Relaxed structures: GaAs/In0.0625Al0.75Ga0.1875As0.9375Sb0.0625 on GaAs(001)

Each layer is strained to the substrate's lattice, and an alloy is one quasirandom cell.

Bulk In0.0625Al0.75Ga0.1875As0.9375Sb0.0625, strained in its (001) plane (12 Al, 15 As, 3 Ga, 1 In and 1 Sb atoms), relaxed in r2SCAN+rVV10:
32
Lattice="7.9917 0 0 0 7.9917 0 0 0 11.5681" pbc="T T T"
Al 3.994 0.005 0.73
In 7.989 0 0.725
Al 0.015 3.993 0.746
Al 3.982 3.996 0.745
As 1.999 4.002 2.165
As 5.995 3.994 2.167
As 2.09 0.001 2.254
As 5.896 7.991 2.255
Ga 2.011 2.036 3.613
Al 5.982 2.014 3.63
Al 2.011 5.964 3.618
Al 5.98 5.975 3.634
As 0.013 2.019 5.035
As 0.014 5.972 5.037
As 3.985 2.029 5.056
As 3.982 5.961 5.059
Al 0.099 0.003 6.421
Al 3.899 0.003 6.424
Al 0.005 3.993 6.508
Al 3.991 3.993 6.511
As 2.009 4 7.93
As 5.983 4.001 7.928
As 1.999 7.988 7.955
Sb 5.995 7.99 7.953
Ga 2.015 2.017 9.372
Ga 5.977 2.096 9.447
Al 2.015 5.976 9.378
Al 5.974 5.883 9.469
As 0.018 2.105 10.788
As 0.022 5.879 10.789
As 3.978 2.014 10.871
As 3.972 5.982 10.878

A superlattice of the two layers (18 Al, 47 As, 28 Ga, 2 In and 1 Sb atoms), relaxed in r2SCAN:
96
Lattice="7.9917 0 0 0 7.9917 0 0 0 34.3045" pbc="T T T"
Ga 0 3.995 0.676
Ga 3.995 3.995 0.715
Ga 3.998 7.991 0.684
Ga 7.989 7.99 0.675
As 5.996 0 2.099
As 1.989 3.995 2.106
As 6.003 3.994 2.108
As 1.996 7.991 2.093
Ga 1.995 1.995 3.513
Ga 5.997 1.996 3.517
Ga 1.995 5.995 3.513
Ga 5.997 5.995 3.515
As 0.001 1.996 4.931
As 3.995 1.997 4.927
As 0 5.995 4.93
As 3.995 5.994 4.926
Ga 0 0 6.342
Ga 3.996 0 6.342
Ga 0 3.996 6.343
Ga 3.996 3.996 6.343
As 1.995 0 7.753
As 5.996 0 7.753
As 1.997 3.996 7.758
As 5.995 3.996 7.758
Ga 1.995 1.995 9.168
Ga 5.997 1.995 9.169
Ga 1.995 5.997 9.168
Ga 5.997 5.997 9.169
As 0.001 1.997 10.59
As 3.995 1.989 10.574
As 0.001 5.996 10.59
As 3.995 6.003 10.574
Ga 0.001 0 12.01
Ga 3.994 0 12.003
Ga 0 3.996 12.006
Ga 3.995 3.996 11.964
As 2.001 0.001 13.429
As 5.99 0.001 13.422
As 2.02 3.997 13.396
As 5.971 3.997 13.392
Ga 2.018 2.014 14.828
Ga 5.973 2.011 14.819
Ga 2.018 5.98 14.828
Ga 5.972 5.983 14.821
As 7.987 2.089 16.192
As 7.987 5.904 16.193
As 4.001 1.996 16.285
As 3.998 6 16.287
Al 3.997 0.004 17.721
In 7.99 0.002 17.717
Al 4.009 3.997 17.702
Al 7.98 3.996 17.696
As 1.997 4.007 19.099
As 5.996 3.998 19.15
As 2.092 0.003 19.237
As 5.897 0.001 19.245
Al 5.982 2.018 20.61
Ga 2.011 2.05 20.577
Al 2.012 5.956 20.581
Al 5.981 5.977 20.615
As 0.017 2.024 22.006
As 3.981 2.034 22.028
As 0.019 5.97 22.007
As 3.978 5.958 22.03
Al 0.102 0.004 23.388
Al 3.898 0.004 23.391
Al 0.006 3.995 23.48
Al 3.991 3.994 23.484
As 2.008 4 24.9
As 5.984 4.004 24.899
As 2 7.988 24.922
Sb 5.996 7.99 24.921
Ga 2.015 2.016 26.34
Al 2.015 5.976 26.345
Ga 5.979 2.099 26.418
Al 5.976 5.882 26.441
As 3.976 2.016 27.839
As 0.022 2.107 27.759
As 0.026 5.875 27.759
As 3.969 5.978 27.845
Al 3.992 0.003 29.256
Al 0.028 3.992 29.289
Al 3.97 3.994 29.286
In 7.989 7.989 29.258
As 2 3.995 30.737
As 5.994 3.993 30.686
As 2.094 7.988 30.782
As 5.89 7.989 30.779
Al 5.978 2.016 32.144
Al 5.977 5.971 32.149
Ga 2.014 2.005 32.173
Al 2.014 5.982 32.171
As 4.005 2.014 33.592
As 7.984 1.996 33.556
As 4.001 5.974 33.591
As 7.986 5.993 33.553
